Relaxed structures from a DFT study of the etch step (*NH)2(*O)SiF + HCl(g) → (*NH)(*O)SiClF···*NH2 (HCl adding across the Si-N back bond; NH in place of two of the site's O neighbours) on α-cristobalite SiO2(101) with 4.9 single silanols per nm²

They can include metastable forms and reference structures, such as a clean host or a free molecule. Learned potentials proposed many of the starting structures, and made any amorphous part.

A slab (ClFH18N2O61Si32), relaxed in r2SCAN+rVV10 with the first 40 atoms held:
115
Lattice="12.8567 0 0 -2.0524 12.6918 0 0 0 25" pbc="T T F"
H 7.08 2.814 6
H 3.353 5.987 6
H -0.375 9.16 6
H 8.755 12.333 6
H 1.73 0.184 6.474
H 10.859 3.357 6.474
H 7.132 6.53 6.474
H 3.405 9.703 6.474
O 5.86 1.102 7.332
O 2.133 4.275 7.332
O 11.262 7.448 7.332
O 7.535 10.621 7.332
Si 6.589 2.542 7.355
Si 2.862 5.715 7.355
Si -0.866 8.888 7.355
Si 8.264 12.061 7.355
Si 2.254 0.295 7.843
O 9.267 0.518 7.774
Si 11.383 3.467 7.843
O 5.539 3.691 7.774
Si 7.656 6.64 7.843
O 1.812 6.864 7.774
Si 3.929 9.813 7.843
O 10.941 10.037 7.774
O 0 2.816 7.898
O 9.129 5.989 7.898
O 5.402 9.162 7.898
O 1.675 12.335 7.898
Si 5.232 0.017 8.345
O 2.383 1.84 8.29
Si 1.505 3.19 8.345
O 11.512 5.013 8.29
Si 10.634 6.363 8.345
O 7.785 8.186 8.29
Si 6.907 9.536 8.345
O 4.058 11.358 8.29
O 7.806 2.577 8.414
O 4.078 5.75 8.414
O 0.351 8.923 8.414
O 9.481 12.096 8.414
Si 5.373 4.89 8.849
Si 10.779 11.238 8.848
Si 9.102 1.717 8.854
O 10.408 2.67 8.868
O 6.681 5.841 8.865
Si 1.652 8.066 8.852
O 2.954 9.022 8.864
O -0.773 12.191 8.865
O 5.266 0.645 9.826
O 1.544 3.879 9.802
O 10.687 6.996 9.827
O 6.921 10.165 9.832
O 5.146 4.299 10.336
O 10.564 10.665 10.341
O 8.91 1.146 10.366
O 1.47 7.503 10.353
Si 4.662 0.416 11.303
O 0.292 2.14 11.25
Si 0.956 3.614 11.274
O 9.254 5.352 11.267
Si 10.066 6.752 11.292
O 5.618 8.434 11.314
Si 6.322 9.886 11.301
O 1.869 11.666 11.31
O 3.589 1.59 11.609
O 9.059 7.967 11.634
O -0.124 4.748 11.658
O 5.255 11.052 11.669
Si 9.537 1.353 11.844
Si 5.716 4.448 11.842
Si -1.714 10.836 11.842
O 7.194 3.801 11.932
Si 2.005 7.673 11.873
O -0.247 10.174 11.947
O 11.029 0.762 11.961
O 3.477 7.037 12.032
O 9.596 2.917 12.243
O -1.537 12.392 12.243
Si 12.562 1.092 12.334
Si 8.696 4.263 12.319
O 5.842 5.994 12.272
O 2.127 9.228 12.308
O 2.157 3.691 12.354
O 11.229 6.739 12.41
Si 5.011 7.378 12.394
O 7.524 9.979 12.386
Si 1.265 10.589 12.353
N 5.901 0.521 12.473
Si 3.39 2.73 12.744
O 4.747 3.613 12.841
Si -0.294 5.898 12.8
O 0.97 6.9 12.835
Si 8.833 9.1 12.768
O 10.116 10.087 12.845
Si 5.145 12.189 12.811
N 8.628 0.452 13.021
H 5.949 1.401 12.978
H 7.236 12.644 13.615
O -0.22 1.73 13.825
O 8.811 4.961 13.783
O 1.346 11.299 13.819
O 5.098 7.985 13.889
H 8.085 1.52 14.18
H 0.662 1.852 14.203
O 2.985 2.028 14.156
O 8.49 8.413 14.198
F 4.997 11.453 14.208
H 3.337 1.147 14.327
O -0.407 5.257 14.277
H 5.967 8.177 14.256
H 11.936 4.452 14.379
H 8.889 7.557 14.386
H 8.49 4.405 14.508
H 1.459 10.732 14.585
Cl 7.513 2.31 15.14

A slab (ClFH18N2O61Si32), relaxed in r2SCAN+rVV10 with the first 40 atoms held:
115
Lattice="12.8567 0 0 -2.0524 12.6918 0 0 0 25" pbc="T T F"
H 7.08 2.814 6
H 3.353 5.987 6
H -0.375 9.16 6
H 8.755 12.333 6
H 1.73 0.184 6.474
H 10.859 3.357 6.474
H 7.132 6.53 6.474
H 3.405 9.703 6.474
O 5.86 1.102 7.332
O 2.133 4.275 7.332
O 11.262 7.448 7.332
O 7.535 10.621 7.332
Si 6.589 2.542 7.355
Si 2.862 5.715 7.355
Si -0.866 8.888 7.355
Si 8.264 12.061 7.355
Si 2.254 0.295 7.843
O 9.267 0.518 7.774
Si 11.383 3.467 7.843
O 5.539 3.691 7.774
Si 7.656 6.64 7.843
O 1.812 6.864 7.774
Si 3.929 9.813 7.843
O 10.941 10.037 7.774
O 0 2.816 7.898
O 9.129 5.989 7.898
O 5.402 9.162 7.898
O 1.675 12.335 7.898
Si 5.232 0.017 8.345
O 2.383 1.84 8.29
Si 1.505 3.19 8.345
O 11.512 5.013 8.29
Si 10.634 6.363 8.345
O 7.785 8.186 8.29
Si 6.907 9.536 8.345
O 4.058 11.358 8.29
O 7.806 2.577 8.414
O 4.078 5.75 8.414
O 0.351 8.923 8.414
O 9.481 12.096 8.414
Si 10.777 11.241 8.843
Si 9.105 1.716 8.859
O 10.408 2.672 8.864
Si 5.378 4.891 8.854
O 6.68 5.847 8.864
Si 1.649 8.064 8.854
O 2.953 9.019 8.865
O -0.772 12.188 8.867
O 5.222 0.63 9.838
O 1.557 3.891 9.793
O 10.681 7.024 9.813
O 6.917 10.159 9.833
O 10.529 10.685 10.338
O 8.939 1.139 10.366
O 5.21 4.299 10.352
O 1.449 7.496 10.354
O 0.353 2.093 11.216
O 9.241 5.344 11.197
Si 4.645 0.392 11.33
Si 0.966 3.59 11.252
Si 10.029 6.755 11.257
O 5.559 8.457 11.306
Si 6.292 9.899 11.296
O 1.866 11.63 11.349
O -0.146 4.694 11.633
O 9.016 7.953 11.622
O 3.573 1.568 11.674
O 5.243 11.078 11.65
Si 11.103 10.818 11.837
Si 9.56 1.353 11.853
Si 5.747 4.477 11.872
Si 1.97 7.636 11.883
O -0.289 10.142 11.913
O 11.071 0.791 11.989
O 3.446 7.012 12.036
O 7.228 3.864 12.071
O 9.663 2.938 12.185
Si 12.606 1.09 12.336
O 2.157 3.702 12.336
Si 8.77 4.273 12.324
O 5.828 6.03 12.283
O 2.079 9.187 12.334
O -1.527 12.358 12.3
O 11.201 6.741 12.372
Si 4.972 7.4 12.394
O 7.487 9.955 12.389
Si 1.214 10.541 12.35
N 5.882 0.499 12.492
Si -0.358 5.855 12.749
Si 3.395 2.758 12.764
O 4.762 3.621 12.843
O 0.938 6.816 12.825
Si 8.793 9.079 12.765
O 10.083 10.064 12.838
Si 5.181 12.217 12.806
H 5.972 1.411 12.925
N 8.63 0.477 12.973
H 9.144 0.271 13.823
O -0.078 1.778 13.805
O 8.963 4.943 13.797
O 5.029 8.01 13.887
O 1.212 11.145 13.88
H 0.829 1.828 14.144
H 9.864 4.916 14.149
H 0.405 11.607 14.128
O 2.935 2.168 14.207
O -0.737 5.169 14.178
O 8.476 8.385 14.196
F 5.043 11.454 14.194
H 8.769 7.478 14.331
H 5.879 8.269 14.257
H -0.338 4.316 14.377
H 3.553 1.667 14.764
H 2.348 12.019 15.05
Cl 4.733 0.213 15.953

A slab (ClFH18N2O61Si32), relaxed in r2SCAN+rVV10 with the first 40 atoms held:
115
Lattice="12.8567 0 0 -2.0524 12.6918 0 0 0 25" pbc="T T F"
H 7.08 2.814 6
H 3.353 5.987 6
H -0.375 9.16 6
H 8.755 12.333 6
H 1.73 0.184 6.474
H 10.859 3.357 6.474
H 7.132 6.53 6.474
H 3.405 9.703 6.474
O 5.86 1.102 7.332
O 2.133 4.275 7.332
O 11.262 7.448 7.332
O 7.535 10.621 7.332
Si 6.589 2.542 7.355
Si 2.862 5.715 7.355
Si -0.866 8.888 7.355
Si 8.264 12.061 7.355
Si 2.254 0.295 7.843
O 9.267 0.518 7.774
Si 11.383 3.467 7.843
O 5.539 3.691 7.774
Si 7.656 6.64 7.843
O 1.812 6.864 7.774
Si 3.929 9.813 7.843
O 10.941 10.037 7.774
O 0 2.816 7.898
O 9.129 5.989 7.898
O 5.402 9.162 7.898
O 1.675 12.335 7.898
Si 5.232 0.017 8.345
O 2.383 1.84 8.29
Si 1.505 3.19 8.345
O 11.512 5.013 8.29
Si 10.634 6.363 8.345
O 7.785 8.186 8.29
Si 6.907 9.536 8.345
O 4.058 11.358 8.29
O 7.806 2.577 8.414
O 4.078 5.75 8.414
O 0.351 8.923 8.414
O 9.481 12.096 8.414
Si 10.778 11.238 8.848
Si 9.105 1.716 8.854
O 10.408 2.672 8.865
Si 5.378 4.892 8.853
O 6.679 5.848 8.864
Si 1.649 8.063 8.854
O 2.952 9.02 8.865
O -0.772 12.19 8.865
O 1.553 3.917 9.776
O 10.669 7.019 9.817
O 6.927 10.16 9.83
O 5.21 0.619 9.852
O 1.452 7.483 10.348
O 10.553 10.671 10.34
O 8.927 1.138 10.361
O 5.213 4.298 10.351
O 0.331 2.139 11.194
Si 0.945 3.632 11.231
O 9.19 5.392 11.226
Si 4.613 0.415 11.345
Si 10.009 6.787 11.265
O 5.529 8.492 11.31
Si 6.289 9.917 11.286
O 1.866 11.654 11.433
O -0.17 4.738 11.599
O 9.021 8.008 11.618
O 5.253 11.127 11.598
O 3.569 1.613 11.676
Si 9.566 1.382 11.835
Si -1.735 10.848 11.845
Si 5.736 4.498 11.872
Si 1.967 7.635 11.877
O 11.067 0.814 11.972
O 3.442 7.005 12.043
O -0.28 10.163 11.952
O 9.66 2.969 12.146
O 7.209 3.859 12.092
O -1.522 12.402 12.232
Si 12.607 1.119 12.313
O 2.143 3.762 12.303
Si 8.751 4.289 12.333
O 5.842 6.056 12.255
O 2.091 9.186 12.309
O 11.178 6.762 12.384
Si 4.965 7.412 12.39
O 7.467 9.985 12.392
Si 1.218 10.539 12.423
N 5.872 0.553 12.527
H 6.153 1.526 12.645
Si -0.375 5.875 12.74
Si 3.362 2.811 12.759
O 4.737 3.667 12.846
O 0.925 6.832 12.823
Si 8.792 9.132 12.764
O 10.071 10.122 12.84
Si 5.197 12.241 12.766
N 8.617 0.525 12.96
O -0.083 1.803 13.78
O 8.955 4.912 13.823
H 9.083 0.388 13.85
O 5.036 8.009 13.889
O 1.16 11.102 13.938
H 0.82 1.806 14.137
F 5.02 11.449 14.134
O 2.856 2.253 14.195
H 9.863 4.9 14.156
O -0.744 5.163 14.158
O 8.457 8.441 14.195
H 5.346 0.514 14.332
H -0.338 4.309 14.342
H 5.897 8.242 14.253
H 8.86 7.593 14.399
H 1.909 11.009 14.531
H 3.449 1.736 14.763
Cl 5.101 0.635 15.631

A slab (ClFH18N2O61Si32), relaxed in r2SCAN+rVV10 with the first 40 atoms held:
115
Lattice="12.8567 0 0 -2.0524 12.6918 0 0 0 25" pbc="T T F"
H 7.08 2.814 6
H 3.353 5.987 6
H -0.375 9.16 6
H 8.755 12.333 6
H 1.73 0.184 6.474
H 10.859 3.357 6.474
H 7.132 6.53 6.474
H 3.405 9.703 6.474
O 5.86 1.102 7.332
O 2.133 4.275 7.332
O 11.262 7.448 7.332
O 7.535 10.621 7.332
Si 6.589 2.542 7.355
Si 2.862 5.715 7.355
Si -0.866 8.888 7.355
Si 8.264 12.061 7.355
Si 2.254 0.295 7.843
O 9.267 0.518 7.774
Si 11.383 3.467 7.843
O 5.539 3.691 7.774
Si 7.656 6.64 7.843
O 1.812 6.864 7.774
Si 3.929 9.813 7.843
O 10.941 10.037 7.774
O 0 2.816 7.898
O 9.129 5.989 7.898
O 5.402 9.162 7.898
O 1.675 12.335 7.898
Si 5.232 0.017 8.345
O 2.383 1.84 8.29
Si 1.505 3.19 8.345
O 11.512 5.013 8.29
Si 10.634 6.363 8.345
O 7.785 8.186 8.29
Si 6.907 9.536 8.345
O 4.058 11.358 8.29
O 7.806 2.577 8.414
O 4.078 5.75 8.414
O 0.351 8.923 8.414
O 9.481 12.096 8.414
Si 10.778 11.238 8.844
Si 9.105 1.715 8.855
O 10.408 2.671 8.865
Si 5.377 4.892 8.851
O 6.679 5.848 8.865
Si 1.648 8.065 8.853
O 2.953 9.019 8.865
O -0.772 12.189 8.865
O 5.223 0.623 9.84
O 1.581 3.896 9.791
O 10.66 7.013 9.821
O 6.916 10.164 9.834
O 5.204 4.306 10.35
O 10.55 10.66 10.329
O 8.932 1.127 10.36
O 1.445 7.495 10.351
O 0.346 2.111 11.182
Si 0.981 3.594 11.247
Si 4.666 0.392 11.339
O 9.247 5.36 11.264
Si 10.043 6.768 11.289
O 5.566 8.449 11.297
Si 6.326 9.878 11.304
O 1.95 11.614 11.433
O -0.123 4.704 11.626
O 3.588 1.558 11.674
O 9.043 7.973 11.669
O 5.256 11.038 11.699
Si 9.59 1.349 11.829
Si -1.694 10.822 11.817
O 11.091 0.771 11.944
Si 5.758 4.463 11.863
Si 1.985 7.621 11.871
O -0.236 10.131 11.867
O 7.231 3.822 12.031
O 3.466 6.986 11.989
O 9.678 2.93 12.156
O -1.476 12.376 12.207
Si 12.63 1.078 12.29
O 2.163 3.676 12.349
Si 8.764 4.249 12.341
O 5.852 6.012 12.298
O 2.123 9.164 12.346
O 11.241 6.75 12.373
Si 4.988 7.371 12.365
O 7.513 9.939 12.396
Si 1.237 10.521 12.401
N 5.938 0.549 12.473
H 6.119 1.508 12.756
Si 3.409 2.744 12.767
O 4.774 3.614 12.836
Si -0.332 5.851 12.757
O 0.975 6.803 12.832
Si 8.857 9.12 12.805
O 10.135 10.109 12.835
Si 5.217 12.243 12.774
N 8.677 0.463 12.969
H 9.233 0.197 13.774
O -0.077 1.752 13.767
O 8.858 4.823 13.851
O 5.182 7.932 13.879
O 1.057 11.074 13.907
H 4.756 8.757 14.124
H 0.803 1.697 14.165
O 2.998 2.149 14.223
H 9.734 5.027 14.201
O -0.691 5.152 14.18
F 5.006 11.508 14.207
H -0.362 4.258 14.324
O 8.716 8.512 14.293
H 1.774 11.441 14.43
H 7.936 7.984 14.484
H 3.621 1.582 14.693
H 3.895 12.365 15.387
Cl 4.957 0.102 16.104

A slab (ClFH18N2O61Si32), relaxed in r2SCAN+rVV10 with the first 40 atoms held:
115
Lattice="12.8567 0 0 -2.0524 12.6918 0 0 0 25" pbc="T T F"
H 7.08 2.814 6
H 3.353 5.987 6
H -0.375 9.16 6
H 8.755 12.333 6
H 1.73 0.184 6.474
H 10.859 3.357 6.474
H 7.132 6.53 6.474
H 3.405 9.703 6.474
O 5.86 1.102 7.332
O 2.133 4.275 7.332
O 11.262 7.448 7.332
O 7.535 10.621 7.332
Si 6.589 2.542 7.355
Si 2.862 5.715 7.355
Si -0.866 8.888 7.355
Si 8.264 12.061 7.355
Si 2.254 0.295 7.843
O 9.267 0.518 7.774
Si 11.383 3.467 7.843
O 5.539 3.691 7.774
Si 7.656 6.64 7.843
O 1.812 6.864 7.774
Si 3.929 9.813 7.843
O 10.941 10.037 7.774
O 0 2.816 7.898
O 9.129 5.989 7.898
O 5.402 9.162 7.898
O 1.675 12.335 7.898
Si 5.232 0.017 8.345
O 2.383 1.84 8.29
Si 1.505 3.19 8.345
O 11.512 5.013 8.29
Si 10.634 6.363 8.345
O 7.785 8.186 8.29
Si 6.907 9.536 8.345
O 4.058 11.358 8.29
O 7.806 2.577 8.414
O 4.078 5.75 8.414
O 0.351 8.923 8.414
O 9.481 12.096 8.414
Si 9.102 1.719 8.841
Si 10.776 11.237 8.848
O 10.408 2.669 8.869
Si 5.377 4.895 8.852
O 6.682 5.846 8.864
Si 1.646 8.062 8.851
O 2.952 9.016 8.865
O -0.774 12.189 8.865
O 5.267 0.635 9.838
O 1.563 3.873 9.802
O 10.673 7.005 9.822
O 6.961 10.145 9.84
O 8.9 1.138 10.348
O 1.419 7.462 10.33
O 10.527 10.678 10.339
O 5.197 4.33 10.357
O 0.243 2.109 11.172
Si 0.926 3.574 11.244
Si 4.666 0.42 11.328
O 9.212 5.374 11.251
Si 10.045 6.765 11.283
Si 6.41 9.944 11.342
O 5.537 8.576 11.378
O 1.912 11.658 11.367
O 3.593 1.619 11.576
O -0.173 4.692 11.608
O 9.059 7.972 11.661
O 5.575 11.258 11.734
Si 9.53 1.404 11.799
O -0.233 10.211 11.842
Si -1.705 10.84 11.822
Si 5.694 4.528 11.885
Si 1.955 7.613 11.85
O 10.991 0.76 11.974
O 3.454 7.025 11.955
O 7.166 3.871 12.093
O 9.592 2.962 12.173
O -1.559 12.397 12.239
Si 12.543 1.09 12.299
O 5.822 6.084 12.293
O 2.037 9.152 12.303
O 2.086 3.641 12.368
Si 8.704 4.309 12.352
O 11.225 6.731 12.383
Si 4.952 7.449 12.39
O 7.598 9.929 12.436
Si 1.253 10.56 12.368
N 5.872 0.576 12.545
H 6.257 1.515 12.567
Si 3.376 2.736 12.73
O 4.679 3.696 12.837
Si -0.345 5.83 12.754
O 0.97 6.765 12.816
Si 8.915 9.084 12.835
O 10.194 10.068 12.862
Si 4.894 12.01 13.01
N 8.572 0.598 13.068
F 3.747 10.841 13.254
H 7.18 12.668 13.538
H 8.349 1.281 13.792
O -0.177 1.789 13.765
O 8.84 4.874 13.86
O 5.086 7.968 13.921
O 1.126 11.158 13.878
O 2.991 2.028 14.146
H 4.721 8.835 14.128
H 0.704 1.736 14.163
O -0.703 5.129 14.176
H 9.717 5.116 14.183
H 3.414 1.187 14.343
H -0.392 4.229 14.315
O 8.792 8.441 14.308
H 1.936 11.078 14.389
H 7.986 7.965 14.525
Cl 5.461 11.697 15.046

A slab (ClFH18N2O61Si32), relaxed in r2SCAN+rVV10 with the first 40 atoms held:
115
Lattice="12.8567 0 0 -2.0524 12.6918 0 0 0 25" pbc="T T F"
H 7.08 2.814 6
H 3.353 5.987 6
H -0.375 9.16 6
H 8.755 12.333 6
H 1.73 0.184 6.474
H 10.859 3.357 6.474
H 7.132 6.53 6.474
H 3.405 9.703 6.474
O 5.86 1.102 7.332
O 2.133 4.275 7.332
O 11.262 7.448 7.332
O 7.535 10.621 7.332
Si 6.589 2.542 7.355
Si 2.862 5.715 7.355
Si -0.866 8.888 7.355
Si 8.264 12.061 7.355
Si 2.254 0.295 7.843
O 9.267 0.518 7.774
Si 11.383 3.467 7.843
O 5.539 3.691 7.774
Si 7.656 6.64 7.843
O 1.812 6.864 7.774
Si 3.929 9.813 7.843
O 10.941 10.037 7.774
O 0 2.816 7.898
O 9.129 5.989 7.898
O 5.402 9.162 7.898
O 1.675 12.335 7.898
Si 5.232 0.017 8.345
O 2.383 1.84 8.29
Si 1.505 3.19 8.345
O 11.512 5.013 8.29
Si 10.634 6.363 8.345
O 7.785 8.186 8.29
Si 6.907 9.536 8.345
O 4.058 11.358 8.29
O 7.806 2.577 8.414
O 4.078 5.75 8.414
O 0.351 8.923 8.414
O 9.481 12.096 8.414
Si 9.101 1.717 8.846
Si 10.782 11.238 8.845
O 10.408 2.669 8.872
Si 5.376 4.892 8.853
O 6.682 5.845 8.864
Si 1.65 8.064 8.851
O 2.953 9.019 8.864
O -0.776 12.196 8.864
O 5.262 0.653 9.822
O 1.57 3.905 9.789
O 10.635 6.988 9.832
O 6.914 10.182 9.822
O 1.446 7.488 10.346
O 10.589 10.653 10.335
O 8.915 1.123 10.357
O 5.191 4.316 10.352
O 0.369 2.122 11.192
Si 4.692 0.399 11.311
Si 0.99 3.614 11.256
O 9.362 5.256 11.336
Si 10.053 6.726 11.313
O 5.524 8.566 11.345
Si 6.301 9.987 11.303
O 1.905 11.641 11.301
O 3.628 1.583 11.658
O -0.114 4.718 11.655
O 9.005 7.898 11.692
O 5.373 11.245 11.681
O 11.106 0.783 11.845
Si 9.592 1.302 11.799
Si -1.678 10.809 11.833
Si 5.737 4.51 11.866
Si 2.01 7.639 11.857
O 7.211 3.879 12.032
O 3.485 7.003 11.98
O -0.207 10.167 11.954
O -1.499 12.368 12.231
Si 12.634 1.083 12.275
O 5.86 6.07 12.256
O 2.162 9.191 12.288
O 9.514 2.794 12.364
O 2.17 3.691 12.354
Si 8.731 4.226 12.422
O 11.271 6.793 12.37
Si 4.995 7.429 12.378
O 7.552 9.994 12.356
Si 1.308 10.563 12.357
N 5.915 0.51 12.488
Si 3.423 2.757 12.757
Si -0.309 5.891 12.769
O 1.002 6.835 12.833
Si 8.843 9.091 12.787
O 10.144 10.056 12.816
O 4.752 3.678 12.85
H 7.422 11.997 12.933
N 8.881 0.144 13.004
H 5.814 1.299 13.114
Si 5.063 12.15 13.075
O -0.151 1.738 13.762
H 9.056 0.546 13.931
O 8.818 4.844 13.909
O 5.187 7.951 13.901
F 4.677 10.807 13.93
O 1.348 11.19 13.857
H 4.938 8.864 14.09
H 0.713 1.695 14.194
O 3.004 2.121 14.196
O -0.685 5.226 14.202
H 9.685 5.057 14.274
O 8.657 8.526 14.284
H -0.275 4.388 14.432
H 2.137 11.021 14.38
H 7.864 8.018 14.48
H 3.523 1.394 14.551
Cl 7.054 0.531 15.102

A slab (ClFH18N2O61Si32), relaxed in r2SCAN+rVV10 with the first 40 atoms held:
115
Lattice="12.8567 0 0 -2.0524 12.6918 0 0 0 25" pbc="T T F"
H 7.08 2.814 6
H 3.353 5.987 6
H -0.375 9.16 6
H 8.755 12.333 6
H 1.73 0.184 6.474
H 10.859 3.357 6.474
H 7.132 6.53 6.474
H 3.405 9.703 6.474
O 5.86 1.102 7.332
O 2.133 4.275 7.332
O 11.262 7.448 7.332
O 7.535 10.621 7.332
Si 6.589 2.542 7.355
Si 2.862 5.715 7.355
Si -0.866 8.888 7.355
Si 8.264 12.061 7.355
Si 2.254 0.295 7.843
O 9.267 0.518 7.774
Si 11.383 3.467 7.843
O 5.539 3.691 7.774
Si 7.656 6.64 7.843
O 1.812 6.864 7.774
Si 3.929 9.813 7.843
O 10.941 10.037 7.774
O 0 2.816 7.898
O 9.129 5.989 7.898
O 5.402 9.162 7.898
O 1.675 12.335 7.898
Si 5.232 0.017 8.345
O 2.383 1.84 8.29
Si 1.505 3.19 8.345
O 11.512 5.013 8.29
Si 10.634 6.363 8.345
O 7.785 8.186 8.29
Si 6.907 9.536 8.345
O 4.058 11.358 8.29
O 7.806 2.577 8.414
O 4.078 5.75 8.414
O 0.351 8.923 8.414
O 9.481 12.096 8.414
Si 9.097 1.717 8.841
Si 5.378 4.894 8.849
Si 10.778 11.238 8.845
O 10.408 2.665 8.873
O 6.683 5.847 8.864
Si 1.651 8.065 8.856
O 2.953 9.02 8.863
O -0.777 12.194 8.865
O 5.288 0.633 9.832
O 1.582 3.868 9.811
O 10.642 6.995 9.828
O 6.914 10.197 9.814
O 8.872 1.12 10.341
O 5.206 4.316 10.348
O 10.557 10.657 10.332
O 1.464 7.494 10.355
O 0.391 2.097 11.249
Si 4.705 0.375 11.313
Si 1.029 3.581 11.293
O 9.411 5.234 11.326
Si 10.075 6.715 11.312
O 5.52 8.583 11.325
Si 6.302 10 11.293
O 1.857 11.651 11.293
O 3.665 1.59 11.647
O 11.11 0.731 11.69
O -0.065 4.695 11.693
O 9.009 7.866 11.702
O 5.371 11.253 11.68
Si 9.606 1.28 11.754
Si 5.783 4.534 11.846
Si -1.688 10.768 11.824
Si 2.02 7.657 11.872
O -0.224 10.112 11.886
O 7.25 3.888 12.005
O 3.5 7.031 12.007
O 5.897 6.098 12.219
Si 12.597 1.026 12.253
O 9.557 2.77 12.329
O 2.138 9.208 12.312
O 7.564 9.991 12.331
Si 1.265 10.568 12.349
O -1.512 12.324 12.266
O 2.206 3.631 12.401
Si 8.775 4.202 12.406
O 11.3 6.784 12.36
Si 5.02 7.448 12.371
N 5.891 0.441 12.533
Si 3.514 2.752 12.761
O 4.795 3.731 12.848
Si -0.283 5.888 12.78
O 1.025 6.831 12.845
Si 8.832 9.069 12.784
O 10.147 10.014 12.82
H 7.459 11.99 12.921
N 8.928 0.143 12.986
Si 5.122 12.163 13.085
H 5.701 1.151 13.23
O 12.523 1.652 13.756
H 9.1 0.562 13.907
O 8.863 4.802 13.9
O 5.258 7.961 13.89
O 1.266 11.153 13.856
F 5.003 10.855 14.032
H 1.407 12.089 14.019
H 4.994 8.864 14.108
O 3.331 1.997 14.197
O -0.679 5.244 14.219
H 9.727 5.028 14.262
O 8.608 8.516 14.281
H 0.25 1.267 14.415
H -0.245 4.426 14.477
H 7.773 8.076 14.471
H 3.843 2.318 14.943
Cl 7.118 0.707 15.066

A slab (ClFH18N2O61Si32), relaxed in r2SCAN+rVV10 with the first 40 atoms held:
115
Lattice="12.8567 0 0 -2.0524 12.6918 0 0 0 25" pbc="T T F"
H 7.08 2.814 6
H 3.353 5.987 6
H -0.375 9.16 6
H 8.755 12.333 6
H 1.73 0.184 6.474
H 10.859 3.357 6.474
H 7.132 6.53 6.474
H 3.405 9.703 6.474
O 5.86 1.102 7.332
O 2.133 4.275 7.332
O 11.262 7.448 7.332
O 7.535 10.621 7.332
Si 6.589 2.542 7.355
Si 2.862 5.715 7.355
Si -0.866 8.888 7.355
Si 8.264 12.061 7.355
Si 2.254 0.294 7.843
O 9.266 0.518 7.774
Si 11.383 3.467 7.843
O 5.539 3.691 7.774
Si 7.656 6.64 7.843
O 1.812 6.864 7.774
Si 3.929 9.813 7.843
O 10.942 10.037 7.774
O 0 2.816 7.898
O 9.129 5.989 7.898
O 5.402 9.162 7.898
O 1.675 12.335 7.898
Si 5.232 0.017 8.345
O 2.383 1.84 8.29
Si 1.505 3.19 8.345
O 11.512 5.013 8.29
Si 10.634 6.363 8.345
O 7.785 8.186 8.29
Si 6.907 9.536 8.345
O 4.058 11.358 8.29
O 7.806 2.577 8.414
O 4.078 5.75 8.414
O 0.351 8.923 8.414
O 9.48 12.096 8.414
Si 10.783 11.239 8.849
Si 9.105 1.713 8.864
O 10.41 2.664 8.87
Si 5.377 4.892 8.853
O 6.68 5.847 8.864
Si 1.65 8.063 8.857
O 2.949 9.027 8.864
O -0.772 12.197 8.864
O 5.157 0.702 9.795
O 1.594 3.877 9.8
O 10.698 7.02 9.812
O 6.867 10.211 9.813
O 10.619 10.666 10.346
O 8.895 1.141 10.385
O 5.221 4.292 10.351
O 1.485 7.482 10.355
H 7.033 0.981 11.2
O 0.408 2.074 11.215
Si 4.826 0.399 11.335
Si 1.057 3.549 11.278
O 9.38 5.324 11.275
Si 10.144 6.748 11.301
Si 6.424 9.919 11.341
O 5.718 8.464 11.371
O 2.259 11.59 11.514
O -0.028 4.649 11.714
O 9.128 7.917 11.711
O 11.108 0.723 11.837
Si 5.837 4.469 11.842
O -0.056 10.256 11.809
Si -1.571 10.818 11.816
Si 9.609 1.319 11.86
O 7.312 3.806 11.942
O 3.587 6.976 11.92
Si 2.096 7.591 11.855
O 5.352 11.02 11.872
N 6.44 0.743 11.999
O 3.773 1.437 11.957
O 9.747 2.902 12.159
Si 12.619 1.047 12.285
O 2.288 3.603 12.326
Si 8.836 4.225 12.328
O 5.951 6.006 12.275
O 11.379 6.756 12.341
O 2.227 9.128 12.332
O 7.747 10.012 12.254
O -1.453 12.366 12.264
Si 5.09 7.372 12.388
Si 1.416 10.519 12.416
H 6.424 1.587 12.573
Si -0.222 5.851 12.789
O 1.114 6.761 12.837
Si 8.986 9.122 12.791
O 10.348 9.997 12.835
Si 3.532 2.754 12.88
O 4.894 3.622 12.859
N 8.751 0.492 13.092
Si 5.34 12.12 13.093
H 9.405 0.247 13.83
O -0.2 1.724 13.768
O 8.854 4.783 13.843
O 5.201 7.863 13.921
O 1.269 11.062 13.932
F 3.943 12.21 13.96
H 9.699 5.029 14.236
O -0.619 5.232 14.236
H 5.22 8.805 14.151
H 0.577 1.533 14.303
O 8.758 8.573 14.289
O 3.108 2.317 14.383
H 2.093 11.251 14.391
H -0.259 4.371 14.464
H 7.891 8.233 14.522
Cl 6.094 10.855 14.725
H 3.718 1.799 14.912
